Relaxed structures: Pna21 ZnSiN2(010) on R-3 SbI3(10-11)

4 cells of ZnSiN2(010) on 2 of SbI3(10-11), with [101] along [1-210]; the film is strained by +3.7% and −1.2% in the plane and −0.5% along its normal. The learned potential PET-MAD placed the film on the substrate, for up to three pairs of terminations. DFT then relaxed up to 6 Å on each side of the interface, with the rest of the substrate held and the rest of the film rigid, and the same atoms of each slab alone.

The interface (36 I, 96 N, 12 Sb, 48 Si and 48 Zn atoms), relaxed in r2SCAN+rVV10:
240
Lattice="7.4315 0 0 0 14.4773 0 0 0 50.4" pbc="T T F"
I 2.483 4.489 7.058
I 6.199 11.727 7.058
I 4.872 1.205 8.129
I 1.156 8.444 8.129
Sb 3.454 6.519 8.65
Sb 7.169 13.757 8.65
I 6.118 5.066 9.222
I 2.403 12.304 9.222
I 1.197 1.866 10.257
I 4.913 9.104 10.257
Sb 3.475 0.235 10.655
Sb 7.19 7.474 10.655
I 2.492 5.694 11.143
I 6.208 12.932 11.143
I 4.919 2.458 12.25
I 1.203 9.697 12.25
I 6.228 6.297 13.258
I 2.512 13.535 13.258
I 1.276 3.093 14.296
I 4.992 10.332 14.296
Sb 3.716 1.423 14.794
Sb 0 8.662 14.794
I 2.479 6.952 15.368
I 6.195 14.19 15.368
I 4.952 3.711 16.286
I 1.237 10.95 16.286
Sb 0 2.001 16.861
Sb 3.716 9.24 16.861
I 2.44 0.331 17.359
I 6.156 7.569 17.359
I 1.203 4.366 18.397
I 4.919 11.604 18.397
I 6.25 0.866 19.353
I 2.608 8.318 19.555
I 4.854 4.727 20.315
I 1.267 12.174 20.467
Sb 0.21 3.187 20.882
Sb 3.749 10.566 20.984
I 2.54 1.558 21.086
I 6.24 9.116 21.613
I 1.311 5.523 22.328
Sb 3.918 3.925 22.871
I 2.384 9.138 23.377
I 6.297 2.241 23.516
I 5.237 12.817 23.555
Sb 0.33 11.48 23.697
I 4.972 6.267 23.864
I 1.944 13.889 24.004
N 0.39 11.768 25.847
N 4.052 0.917 25.941
N 0.385 4.53 25.918
N 4.112 8.195 26.033
Zn 6.437 5.877 26.071
Zn 2.747 9.535 26.128
Zn 6.321 13.142 26.115
Zn 2.719 2.254 26.233
Si 1.911 12.492 26.235
Si 5.545 1.509 26.337
N 3.239 4.176 26.296
N 6.983 7.829 26.315
N 3.225 11.457 26.341
N 6.915 0.541 26.357
Si 1.836 5.102 26.409
Si 5.585 8.736 26.468
N 5.572 2.82 27.443
N 1.879 6.444 27.47
N 5.612 10.105 27.487
N 1.801 13.655 27.486
Zn 0.045 3.478 27.578
Si 4.37 4.109 27.616
Zn 3.791 7.073 27.617
Si 0.662 7.729 27.624
Zn 0.094 10.71 27.593
Si 4.351 11.354 27.638
Zn 3.749 14.326 27.606
Si 0.611 0.477 27.652
N 1.47 1.979 27.814
N 5.225 5.601 27.791
N 1.509 9.238 27.792
N 5.207 12.855 27.805
N 3.364 3.788 29.039
N 7.068 0.177 29.083
N 7.09 7.413 29.051
N 3.373 11.031 29.067
Zn 5.639 1.694 29.217
Si 2.509 2.27 29.208
Zn 1.933 5.309 29.231
Si 6.239 5.89 29.192
Zn 5.654 8.932 29.242
Si 2.525 9.512 29.202
Zn 1.936 12.54 29.214
Si 6.23 13.13 29.21
N 0.005 11.835 29.344
N 3.711 0.976 29.355
N 0.007 4.597 29.354
N 3.726 8.223 29.365
N 1.454 2.39 30.591
N 5.175 6.008 30.58
N 1.457 9.626 30.583
N 5.167 13.241 30.59
Si 0.124 3.554 30.737
Si 3.847 7.171 30.739
Si 0.131 10.792 30.735
Si 3.84 14.408 30.74
Zn 0.719 0.486 30.771
Zn 4.43 4.11 30.757
Zn 0.717 7.726 30.762
Zn 4.432 11.342 30.769
N 6.01 2.747 30.911
N 2.3 6.365 30.914
N 6.018 9.988 30.918
N 2.296 13.601 30.913
N 4.155 0.935 32.141
N 0.439 4.554 32.141
N 4.155 8.173 32.141
N 0.439 11.793 32.141
Si 5.699 1.74 32.31
Zn 2.572 2.301 32.295
Si 1.984 5.359 32.31
Zn 6.288 5.92 32.295
Si 5.699 8.979 32.31
Zn 2.572 9.539 32.295
Si 1.984 12.598 32.31
Zn 6.288 13.159 32.295
N 7.029 0.577 32.472
N 3.314 4.196 32.472
N 7.029 7.815 32.472
N 3.314 11.434 32.472
N 5.577 2.791 33.692
N 1.861 6.41 33.692
N 5.577 10.03 33.692
N 1.861 13.649 33.692
Si 0.661 0.466 33.854
Zn 0.081 3.51 33.863
Si 4.377 4.085 33.854
Zn 3.797 7.129 33.863
Si 0.661 7.705 33.854
Zn 0.081 10.748 33.863
Si 4.377 11.324 33.854
Zn 3.797 14.367 33.863
N 1.502 1.985 34.016
N 5.217 5.605 34.016
N 1.502 9.224 34.016
N 5.217 12.843 34.016
N 7.074 0.177 35.251
N 3.358 3.796 35.251
N 7.074 7.416 35.251
N 3.358 11.035 35.251
Zn 5.654 1.701 35.405
Si 2.519 2.276 35.414
Zn 1.938 5.321 35.405
Si 6.235 5.896 35.414
Zn 5.654 8.94 35.405
Si 2.519 9.515 35.414
Zn 1.938 12.559 35.405
Si 6.235 13.134 35.414
N 3.719 0.981 35.574
N 0.003 4.6 35.574
N 3.719 8.219 35.574
N 0.003 11.839 35.574
N 1.455 2.386 36.795
N 5.171 6.005 36.795
N 1.455 9.625 36.795
N 5.171 13.244 36.795
Zn 0.714 0.491 36.971
Si 0.125 3.551 36.957
Zn 4.43 4.11 36.971
Si 3.841 7.17 36.957
Zn 0.714 7.729 36.971
Si 0.125 10.79 36.957
Zn 4.43 11.349 36.971
Si 3.841 14.409 36.957
N 6.012 2.744 37.126
N 2.296 6.364 37.126
N 6.012 9.983 37.126
N 2.296 13.602 37.126
N 4.155 0.935 38.354
N 0.439 4.554 38.354
N 4.155 8.173 38.354
N 0.439 11.793 38.354
Si 5.7 1.74 38.527
Zn 2.574 2.299 38.497
Si 1.984 5.359 38.527
Zn 6.29 5.918 38.497
Si 5.7 8.979 38.527
Zn 2.574 9.537 38.497
Si 1.984 12.598 38.527
Zn 6.29 13.157 38.497
N 7.031 0.576 38.678
N 3.316 4.195 38.678
N 7.031 7.814 38.678
N 3.316 11.434 38.678
N 5.578 2.781 39.914
N 1.863 6.401 39.914
N 5.578 10.02 39.914
N 1.863 13.639 39.914
Zn 0.071 3.498 40.031
Zn 3.787 7.117 40.031
Zn 0.071 10.737 40.031
Zn 3.787 14.356 40.031
Si 0.661 0.458 40.058
Si 4.377 4.077 40.058
Si 0.661 7.697 40.058
Si 4.377 11.316 40.058
N 1.508 1.983 40.204
N 5.224 5.602 40.204
N 1.508 9.221 40.204
N 5.224 12.841 40.204
N 7.071 0.178 41.464
N 3.356 3.797 41.464
N 7.071 7.417 41.464
N 3.356 11.036 41.464
Si 2.503 2.299 41.629
Si 6.219 5.918 41.629
Si 2.503 9.538 41.629
Si 6.219 13.157 41.629
Zn 5.626 1.655 41.696
Zn 1.91 5.275 41.696
Zn 5.626 8.894 41.696
Zn 1.91 12.513 41.696
N 3.717 1.012 41.799
N 0.001 4.631 41.799
N 3.717 8.25 41.799
N 0.001 11.87 41.799
N 1.38 2.382 42.941
Si 7.405 3.287 42.854
N 5.096 6.001 42.941
Si 3.689 6.906 42.854
N 1.38 9.621 42.941
Si 7.405 10.525 42.854
N 5.096 13.24 42.941
Si 3.689 14.145 42.854
Zn 0.92 0.461 43.063
Zn 4.636 4.08 43.063
Zn 0.92 7.699 43.063
Zn 4.636 11.319 43.063
N 5.944 2.731 43.365
N 2.228 6.35 43.365
N 5.944 9.969 43.365
N 2.228 13.589 43.365

The strained slab of Pna21 ZnSiN2(010) alone (96 N, 48 Si and 48 Zn atoms), relaxed in r2SCAN+rVV10:
192
Lattice="7.4315 0 0 0 14.4773 0 0 0 30.72" pbc="T T F"
N 4.086 0.909 6.624
N 0.37 4.528 6.624
N 4.086 8.147 6.624
N 0.37 11.767 6.624
Zn 2.768 2.256 6.926
Zn 6.483 5.876 6.926
Zn 2.768 9.495 6.926
Zn 6.483 13.114 6.926
N 6.952 0.565 7.045
N 3.236 4.184 7.045
N 6.952 7.804 7.045
N 3.236 11.423 7.045
Si 5.547 1.474 7.123
Si 1.831 5.094 7.123
Si 5.547 8.713 7.123
Si 1.831 12.332 7.123
N 5.575 2.818 8.188
N 1.86 6.438 8.188
N 5.575 10.057 8.188
N 1.86 13.676 8.188
Zn 0.056 3.46 8.3
Zn 3.772 7.079 8.3
Zn 0.056 10.699 8.3
Zn 3.772 14.318 8.3
Si 0.644 0.486 8.356
Si 4.36 4.105 8.356
Si 0.644 7.724 8.356
Si 4.36 11.344 8.356
N 1.496 1.986 8.527
N 5.212 5.606 8.527
N 1.496 9.225 8.527
N 5.212 12.844 8.527
N 7.083 0.169 9.784
N 3.368 3.788 9.784
N 7.083 7.407 9.784
N 3.368 11.027 9.784
Si 2.519 2.267 9.934
Si 6.235 5.886 9.934
Si 2.519 9.506 9.933
Si 6.235 13.125 9.934
Zn 5.648 1.687 9.957
Zn 1.933 5.306 9.957
Zn 5.649 8.926 9.957
Zn 1.933 12.545 9.957
N 3.72 0.974 10.079
N 0.004 4.593 10.079
N 3.72 8.212 10.079
N 0.004 11.832 10.079
N 1.456 2.383 11.313
N 5.172 6.003 11.313
N 1.456 9.622 11.313
N 5.172 13.241 11.313
Zn 0.717 0.484 11.493
Si 0.128 3.549 11.464
Zn 4.432 4.103 11.493
Si 3.844 7.168 11.464
Zn 0.717 7.723 11.493
Si 0.128 10.788 11.464
Zn 4.432 11.342 11.493
Si 3.844 14.407 11.464
N 6.014 2.743 11.64
N 2.299 6.363 11.64
N 6.014 9.982 11.64
N 2.298 13.601 11.64
N 4.156 0.931 12.867
N 0.44 4.55 12.867
N 4.156 8.169 12.867
N 0.44 11.789 12.867
Si 5.7 1.736 13.036
Zn 2.574 2.297 13.021
Si 1.985 5.355 13.036
Zn 6.289 5.916 13.021
Si 5.7 8.975 13.036
Zn 2.574 9.535 13.021
Si 1.985 12.594 13.036
Zn 6.289 13.155 13.021
N 7.031 0.572 13.199
N 3.315 4.192 13.199
N 7.031 7.811 13.199
N 3.315 11.43 13.199
N 5.578 2.787 14.418
N 1.862 6.406 14.418
N 5.578 10.026 14.418
N 1.862 13.645 14.418
Si 0.662 0.462 14.58
Zn 0.082 3.505 14.589
Si 4.378 4.081 14.58
Zn 3.798 7.125 14.589
Si 0.662 7.7 14.58
Zn 0.082 10.744 14.589
Si 4.378 11.32 14.58
Zn 3.798 14.363 14.589
N 1.503 1.981 14.743
N 5.218 5.601 14.743
N 1.503 9.22 14.743
N 5.218 12.839 14.743
N 7.075 0.173 15.978
N 3.36 3.792 15.978
N 7.075 7.412 15.978
N 3.36 11.031 15.978
Zn 5.655 1.697 16.131
Si 2.52 2.272 16.141
Zn 1.939 5.317 16.131
Si 6.236 5.892 16.141
Zn 5.655 8.936 16.131
Si 2.52 9.511 16.141
Zn 1.939 12.555 16.131
Si 6.236 13.13 16.141
N 3.72 0.977 16.3
N 0.004 4.596 16.3
N 3.72 8.215 16.3
N 0.004 11.835 16.3
N 1.456 2.382 17.522
N 5.172 6.001 17.522
N 1.456 9.621 17.522
N 5.172 13.24 17.522
Zn 0.716 0.487 17.697
Si 0.127 3.547 17.683
Zn 4.431 4.106 17.697
Si 3.842 7.166 17.683
Zn 0.716 7.725 17.697
Si 0.127 10.786 17.683
Zn 4.431 11.345 17.697
Si 3.842 14.405 17.683
N 6.013 2.74 17.853
N 2.297 6.359 17.853
N 6.013 9.979 17.853
N 2.297 13.598 17.853
N 4.156 0.931 19.08
N 0.44 4.55 19.08
N 4.156 8.169 19.08
N 0.44 11.789 19.08
Zn 2.576 2.295 19.223
Zn 6.291 5.914 19.223
Zn 2.576 9.533 19.223
Zn 6.291 13.153 19.223
Si 5.701 1.736 19.253
Si 1.985 5.355 19.253
Si 5.701 8.975 19.253
Si 1.985 12.594 19.253
N 7.033 0.572 19.404
N 3.317 4.191 19.404
N 7.033 7.81 19.404
N 3.317 11.43 19.404
N 5.58 2.777 20.64
N 1.864 6.397 20.64
N 5.58 10.016 20.64
N 1.864 13.635 20.64
Si 0.662 0.454 20.784
Zn 0.072 3.494 20.757
Si 4.378 4.073 20.784
Zn 3.788 7.113 20.757
Si 0.662 7.693 20.784
Zn 0.072 10.733 20.757
Si 4.378 11.312 20.784
Zn 3.788 14.352 20.757
N 1.509 1.978 20.93
N 5.225 5.598 20.93
N 1.509 9.217 20.93
N 5.225 12.836 20.93
N 7.073 0.174 22.191
N 3.357 3.793 22.191
N 7.073 7.413 22.191
N 3.357 11.032 22.191
Zn 5.627 1.651 22.423
Si 2.505 2.295 22.355
Zn 1.911 5.271 22.423
Si 6.22 5.914 22.355
Zn 5.627 8.89 22.423
Si 2.505 9.534 22.355
Zn 1.911 12.509 22.423
Si 6.22 13.153 22.355
N 3.718 1.008 22.525
N 0.002 4.627 22.525
N 3.718 8.246 22.525
N 0.002 11.865 22.525
Si 7.406 3.283 23.58
Si 3.69 6.902 23.58
Si 7.406 10.521 23.58
Si 3.69 14.141 23.58
N 1.382 2.378 23.668
N 5.097 5.997 23.668
N 1.382 9.617 23.668
N 5.097 13.236 23.668
Zn 0.921 0.457 23.79
Zn 4.637 4.076 23.79
Zn 0.921 7.695 23.79
Zn 4.637 11.315 23.79
N 5.945 2.727 24.091
N 2.23 6.346 24.091
N 5.945 9.965 24.091
N 2.23 13.585 24.091

The interface (36 I, 96 N, 12 Sb, 48 Si and 48 Zn atoms), relaxed in r2SCAN+rVV10:
240
Lattice="7.4315 0 0 0 14.4773 0 0 0 50.4" pbc="T T F"
I 2.483 4.489 7.085
I 6.199 11.727 7.085
I 4.872 1.205 8.156
I 1.156 8.444 8.156
Sb 3.454 6.519 8.677
Sb 7.169 13.757 8.677
I 6.118 5.066 9.249
I 2.403 12.304 9.249
I 1.197 1.866 10.284
I 4.913 9.104 10.284
Sb 3.475 0.235 10.683
Sb 7.19 7.474 10.683
I 2.492 5.694 11.17
I 6.208 12.932 11.17
I 4.919 2.458 12.278
I 1.203 9.697 12.278
I 6.228 6.297 13.285
I 2.512 13.535 13.285
I 1.276 3.093 14.323
I 4.992 10.332 14.323
Sb 3.716 1.423 14.821
Sb 0 8.662 14.821
I 2.479 6.952 15.396
I 6.195 14.19 15.396
I 4.952 3.711 16.314
I 1.237 10.95 16.314
Sb 0 2.001 16.888
Sb 3.716 9.24 16.888
I 2.44 0.331 17.386
I 6.156 7.569 17.386
I 1.203 4.366 18.424
I 4.919 11.604 18.424
I 6.204 0.937 19.345
I 2.629 8.219 19.499
I 4.953 4.802 20.248
I 1.226 12.151 20.404
Sb 0.001 3.349 20.843
Sb 3.908 10.528 20.975
I 2.437 1.669 21.292
I 6.317 9.011 21.418
I 5.223 12.998 22.323
I 1.089 5.526 22.648
Sb 0.264 11.412 22.971
I 2.31 9.261 23.343
Sb 3.584 3.934 23.597
I 4.871 6.387 23.624
I 1.993 13.525 23.946
I 6.072 2.261 23.957
N 3.48 3.691 25.735
N 7.256 7.468 25.989
N 3.537 11.087 26.015
N 7.147 0.151 26.055
Zn 5.4 6.915 26.147
Si 4.602 2.431 26.159
Zn 1.704 10.51 26.21
Si 0.803 13.399 26.247
N 3.892 0.913 26.277
Zn 1.619 3.252 26.277
N 0.221 4.59 26.292
N 3.952 8.239 26.343
N 0.21 11.788 26.263
Zn 5.346 14.072 26.251
Si 0.752 6.189 26.378
Si 4.468 9.821 26.451
N 5.707 2.806 27.43
N 2.096 6.38 27.432
Zn 3.498 4.907 27.539
N 5.799 10.023 27.503
N 2.021 13.642 27.48
Si 2.864 0.669 27.64
Zn 7.167 1.28 27.618
Si 6.569 4.308 27.619
Si 2.888 7.931 27.647
Zn 7.211 8.565 27.6
Si 6.609 11.55 27.643
Zn 3.467 12.197 27.62
N 1.677 1.987 27.811
N 5.375 5.602 27.785
N 1.692 9.215 27.834
N 5.397 12.819 27.855
N 3.919 0.559 29.048
N 0.184 4.171 29.036
N 3.92 7.79 29.069
N 0.225 11.426 29.053
Zn 4.658 2.452 29.218
Si 1.541 3.031 29.204
Zn 0.945 6.071 29.24
Si 5.266 6.646 29.194
Si 1.562 10.268 29.213
Zn 0.95 13.331 29.225
Si 5.27 13.884 29.218
N 3.092 3.849 29.327
Zn 4.663 9.7 29.263
N 6.806 0.231 29.378
N 6.817 7.446 29.36
N 3.105 11.078 29.377
N 1.238 2.029 30.601
N 4.956 5.636 30.592
N 1.239 9.258 30.608
N 4.956 12.884 30.618
Zn 6.537 11.518 30.747
Zn 2.815 0.656 30.753
Si 7.121 1.221 30.768
Zn 6.525 4.278 30.754
Si 3.41 4.831 30.751
Zn 2.812 7.896 30.758
Si 7.126 8.449 30.758
Si 3.409 12.078 30.768
N 5.785 2.381 30.921
N 2.072 5.987 30.921
N 5.796 9.612 30.93
N 2.075 13.238 30.928
N 7.245 0.166 32.146
N 3.529 3.785 32.146
N 7.245 7.405 32.146
N 3.529 11.024 32.146
Si 4.729 2.491 32.308
Zn 1.593 3.067 32.317
Si 1.013 6.11 32.308
Zn 5.309 6.686 32.317
Si 4.729 9.73 32.308
Zn 1.593 10.306 32.317
Si 1.013 13.349 32.308
Zn 5.309 13.925 32.317
N 3.889 0.972 32.47
N 0.173 4.591 32.47
N 3.889 8.21 32.47
N 0.173 11.83 32.47
N 5.747 2.78 33.706
N 2.031 6.399 33.706
N 5.747 10.019 33.706
N 2.031 13.638 33.706
Si 2.871 0.681 33.869
Zn 7.168 1.256 33.859
Si 6.587 4.3 33.869
Zn 3.452 4.875 33.859
Si 2.871 7.919 33.869
Zn 7.168 8.494 33.859
Si 6.587 11.539 33.869
Zn 3.452 12.114 33.859
N 1.671 1.976 34.028
N 5.387 5.596 34.028
N 1.671 9.215 34.028
N 5.387 12.834 34.028
N 3.935 0.571 35.25
N 0.219 4.19 35.25
N 3.935 7.809 35.25
N 0.219 11.429 35.25
Zn 4.676 2.466 35.425
Si 1.549 3.025 35.411
Zn 0.96 6.086 35.425
Si 5.265 6.645 35.411
Zn 4.676 9.705 35.425
Si 1.549 10.264 35.411
Zn 0.96 13.324 35.425
Si 5.265 13.883 35.411
N 6.809 0.213 35.581
N 3.094 3.832 35.581
N 6.809 7.451 35.581
N 3.094 11.071 35.581
N 1.235 2.022 36.808
N 4.951 5.642 36.808
N 1.235 9.261 36.808
N 4.951 12.88 36.808
Zn 2.818 0.656 36.962
Si 7.122 1.217 36.977
Zn 6.533 4.276 36.962
Si 3.406 4.836 36.977
Zn 2.818 7.895 36.962
Si 7.122 8.456 36.977
Zn 6.533 11.514 36.962
Si 3.406 12.075 36.977
N 5.792 2.381 37.14
N 2.076 6 37.14
N 5.792 9.619 37.14
N 2.076 13.238 37.14
N 7.245 0.166 38.359
N 3.529 3.785 38.359
N 7.245 7.405 38.359
N 3.529 11.024 38.359
Si 4.732 2.491 38.523
Zn 1.596 3.073 38.519
Si 1.017 6.11 38.523
Zn 5.312 6.692 38.519
Si 4.732 9.73 38.523
Zn 1.596 10.312 38.519
Si 1.017 13.349 38.523
Zn 5.312 13.931 38.519
N 3.891 0.972 38.674
N 0.175 4.591 38.674
N 3.891 8.21 38.674
N 0.175 11.83 38.674
N 5.743 2.779 39.925
N 2.027 6.398 39.925
N 5.743 10.017 39.925
N 2.027 13.636 39.925
Zn 7.18 1.276 40.03
Zn 3.465 4.896 40.03
Zn 7.18 8.515 40.03
Zn 3.465 12.134 40.03
Si 2.869 0.682 40.067
Si 6.585 4.301 40.067
Si 2.869 7.921 40.067
Si 6.585 11.54 40.067
N 1.679 1.995 40.228
N 5.394 5.615 40.228
N 1.679 9.234 40.228
N 5.394 12.853 40.228
N 3.923 0.569 41.459
N 0.208 4.188 41.459
N 3.923 7.807 41.459
N 0.208 11.427 41.459
Si 1.544 3.038 41.636
Si 5.259 6.657 41.636
Si 1.544 10.276 41.636
Si 5.259 13.896 41.636
Zn 4.632 2.441 41.715
Zn 0.916 6.06 41.715
Zn 4.632 9.68 41.715
Zn 0.916 13.299 41.715
N 6.818 0.189 41.813
N 3.103 3.809 41.813
N 6.818 7.428 41.813
N 3.103 11.047 41.813
Si 7.072 1.502 42.88
Si 3.357 5.121 42.88
Si 7.072 8.74 42.88
Si 3.357 12.359 42.88
Zn 2.556 0.596 43.037
N 1.242 2.012 42.997
Zn 6.271 4.215 43.037
N 4.958 5.631 42.997
Zn 2.556 7.835 43.037
N 1.242 9.25 42.997
Zn 6.271 11.454 43.037
N 4.958 12.87 42.997
N 5.788 2.403 43.336
N 2.072 6.022 43.336
N 5.788 9.641 43.336
N 2.072 13.261 43.336

The strained slab of Pna21 ZnSiN2(010) alone (96 N, 48 Si and 48 Zn atoms), relaxed in r2SCAN+rVV10:
192
Lattice="7.4315 0 0 0 14.4773 0 0 0 30.72" pbc="T T F"
N 7.217 0.188 6.667
N 3.502 3.807 6.667
N 7.217 7.426 6.667
N 3.502 11.046 6.667
Zn 1.677 3.304 6.945
Zn 5.393 6.924 6.945
Zn 1.678 10.543 6.945
Zn 5.393 14.162 6.945
N 3.922 0.951 7.003
N 0.207 4.571 7.003
N 3.922 8.19 7.003
N 0.207 11.809 7.003
Si 4.444 2.545 7.104
Si 0.729 6.165 7.104
Si 4.444 9.784 7.104
Si 0.729 13.403 7.104
N 5.766 2.774 8.177
N 2.05 6.393 8.177
N 5.766 10.013 8.177
N 2.05 13.632 8.177
Zn 7.203 1.312 8.29
Zn 3.487 4.931 8.29
Zn 7.203 8.55 8.29
Zn 3.487 12.17 8.29
Si 2.869 0.679 8.351
Si 6.585 4.299 8.351
Si 2.869 7.918 8.352
Si 6.585 11.537 8.351
N 1.681 1.977 8.536
N 5.396 5.596 8.535
N 1.681 9.216 8.535
N 5.396 12.835 8.536
N 3.918 0.553 9.766
N 0.203 4.172 9.766
N 3.919 7.791 9.766
N 0.203 11.411 9.766
Si 1.554 3.025 9.924
Si 5.27 6.644 9.923
Si 1.554 10.263 9.923
Si 5.27 13.883 9.924
Zn 4.658 2.453 9.969
Zn 0.942 6.072 9.969
Zn 4.658 9.692 9.969
Zn 0.942 13.311 9.969
N 6.815 0.22 10.076
N 3.099 3.839 10.076
N 6.815 7.459 10.076
N 3.099 11.078 10.076
N 1.241 2.021 11.323
N 4.957 5.64 11.322
N 1.241 9.259 11.323
N 4.957 12.879 11.323
Zn 2.816 0.656 11.472
Si 7.127 1.211 11.477
Zn 6.531 4.275 11.472
Si 3.411 4.831 11.477
Zn 2.816 7.894 11.472
Si 7.127 8.45 11.477
Zn 6.532 11.514 11.472
Si 3.411 12.069 11.477
N 5.793 2.373 11.643
N 2.077 5.992 11.643
N 5.793 9.611 11.643
N 2.077 13.231 11.643
N 7.247 0.163 12.864
N 3.532 3.783 12.864
N 7.247 7.402 12.864
N 3.532 11.021 12.864
Si 4.731 2.488 13.026
Zn 1.596 3.064 13.035
Si 1.016 6.108 13.026
Zn 5.312 6.684 13.035
Si 4.731 9.727 13.026
Zn 1.596 10.303 13.035
Si 1.016 13.346 13.026
Zn 5.312 13.922 13.035
N 3.891 0.969 13.188
N 0.175 4.588 13.188
N 3.891 8.208 13.188
N 0.175 11.827 13.188
N 5.75 2.777 14.423
N 2.034 6.397 14.423
N 5.75 10.016 14.423
N 2.034 13.635 14.423
Si 2.873 0.678 14.586
Zn 7.17 1.253 14.577
Si 6.589 4.297 14.586
Zn 3.455 4.872 14.577
Si 2.873 7.917 14.586
Zn 7.17 8.492 14.577
Si 6.589 11.536 14.586
Zn 3.455 12.111 14.577
N 1.674 1.974 14.745
N 5.39 5.593 14.745
N 1.674 9.212 14.745
N 5.39 12.832 14.745
N 3.937 0.568 15.967
N 0.222 4.188 15.967
N 3.937 7.807 15.967
N 0.222 11.426 15.967
Zn 4.678 2.464 16.142
Si 1.552 3.023 16.129
Zn 0.962 6.083 16.142
Si 5.267 6.642 16.129
Zn 4.678 9.702 16.142
Si 1.552 10.261 16.129
Zn 0.962 13.322 16.142
Si 5.267 13.881 16.129
N 6.812 0.21 16.298
N 3.096 3.829 16.298
N 6.812 7.449 16.298
N 3.096 11.068 16.298
N 1.238 2.02 17.526
N 4.954 5.639 17.526
N 1.238 9.258 17.526
N 4.954 12.878 17.526
Zn 2.82 0.654 17.68
Si 7.125 1.214 17.695
Zn 6.536 4.273 17.68
Si 3.409 4.834 17.695
Zn 2.82 7.892 17.68
Si 7.125 8.453 17.695
Zn 6.536 11.512 17.68
Si 3.409 12.072 17.695
N 5.795 2.378 17.857
N 2.079 5.997 17.857
N 5.795 9.617 17.857
N 2.079 13.236 17.857
N 7.247 0.163 19.077
N 3.532 3.783 19.077
N 7.247 7.402 19.077
N 3.532 11.021 19.077
Si 4.735 2.489 19.241
Zn 1.599 3.071 19.237
Si 1.019 6.108 19.241
Zn 5.315 6.69 19.237
Si 4.735 9.727 19.241
Zn 1.599 10.309 19.237
Si 1.019 13.347 19.241
Zn 5.315 13.928 19.237
N 3.893 0.969 19.391
N 0.177 4.589 19.391
N 3.893 8.208 19.391
N 0.177 11.827 19.391
N 5.745 2.776 20.642
N 2.03 6.395 20.642
N 5.745 10.015 20.642
N 2.03 13.634 20.642
Zn 7.183 1.274 20.747
Zn 3.467 4.893 20.747
Zn 7.183 8.513 20.747
Zn 3.467 12.132 20.747
Si 2.872 0.68 20.784
Si 6.588 4.299 20.784
Si 2.872 7.918 20.784
Si 6.588 11.538 20.784
N 1.681 1.993 20.946
N 5.397 5.612 20.946
N 1.681 9.231 20.946
N 5.397 12.851 20.946
N 3.926 0.566 22.177
N 0.21 4.186 22.177
N 3.926 7.805 22.177
N 0.21 11.424 22.177
Zn 4.634 2.438 22.433
Si 1.546 3.035 22.354
Zn 0.918 6.058 22.433
Si 5.262 6.654 22.354
Zn 4.634 9.677 22.433
Si 1.546 10.274 22.354
Zn 0.918 13.296 22.433
Si 5.262 13.893 22.354
N 6.821 0.187 22.531
N 3.105 3.806 22.531
N 6.821 7.425 22.531
N 3.105 11.045 22.531
Si 7.075 1.499 23.598
Si 3.359 5.118 23.598
Si 7.075 8.738 23.598
Si 3.359 12.357 23.598
N 1.244 2.009 23.714
N 4.96 5.628 23.714
N 1.244 9.248 23.714
N 4.96 12.867 23.714
Zn 2.558 0.593 23.755
Zn 6.274 4.213 23.755
Zn 2.558 7.832 23.755
Zn 6.274 11.451 23.755
N 5.79 2.4 24.054
N 2.074 6.019 24.054
N 5.79 9.639 24.054
N 2.074 13.258 24.054
